Relaxed crystal structures

GaAlO3 (Pna21), relaxed in r2SCAN+rVV10:
{"group": "Pna2_1", "cell": {"a": 4.922, "b": 8.486, "c": 9.142}, "sites": [["Ga", "4a", 0.1728, 0.0319, 0], ["Ga", "4a", 0.1903, 0.3515, 0.2148], ["Al", "4a", 0.1718, 0.3459, 0.7978], ["Al", "4a", 0.1862, 0.6633, 0.9931], ["O", "4a", 0.0074, 0.1727, 0.8577], ["O", "4a", 0.0086, 0.4891, 0.3685], ["O", "4a", 0.0229, 0.8242, 0.8795], ["O", "4a", 0.1445, 0.3355, 0.6036], ["O", "4a", 0.1565, 0.6707, 0.6285], ["O", "4a", 0.1564, 0.0076, 0.598]]}

GaAlTe3 (Cc), relaxed in r2SCAN+rVV10:
{"group": "Cc", "cell": {"a": 7.243, "b": 12.686, "c": 7.218, "beta": 108.55}, "sites": [["Ga", "4a", 0, 0.2505, 0], ["Al", "4a", 0.0284, 0.0866, 0.5042], ["Te", "4a", 0.3623, 0.4225, 0.6183], ["Te", "4a", 0.3894, 0.2375, 0.1119], ["Te", "4a", 0.3994, 0.083, 0.6456]]}

GaAlTe3 (Cc), relaxed in r2SCAN:
{"group": "Cc", "cell": {"a": 7.304, "b": 12.832, "c": 7.267, "beta": 108.44}, "sites": [["Ga", "4a", 0, 0.2499, 0], ["Al", "4a", 0.0293, 0.0863, 0.5046], ["Te", "4a", 0.3677, 0.4228, 0.6202], ["Te", "4a", 0.3884, 0.2403, 0.1129], ["Te", "4a", 0.3975, 0.0855, 0.6436]]}

La3AlO6 (Cmc21), relaxed in r2SCAN+rVV10:
{"group": "Cmc2_1", "cell": {"a": 9.33, "b": 11.735, "c": 5.627}, "sites": [["La", "4a", 0, 0.1065, 0], ["La", "8b", 0.1927, 0.3925, 0.0353], ["Al", "4a", 0, 0.3073, 0.5752], ["O", "4a", 0, 0.2869, 0.2634], ["O", "4a", 0, 0.4497, 0.6854], ["O", "8b", 0.1475, 0.2423, 0.7256], ["O", "8b", 0.1589, 0.0106, 0.2711]]}

AcAlO3 (Pm-3m), relaxed in r2SCAN+rVV10:
{"group": "Pm-3m", "cell": {"a": 3.852}, "sites": [["Al", "1a", 0, 0, 0], ["Ac", "1b", 0.5, 0.5, 0.5], ["O", "3d", 0.5, 0, 0]]}
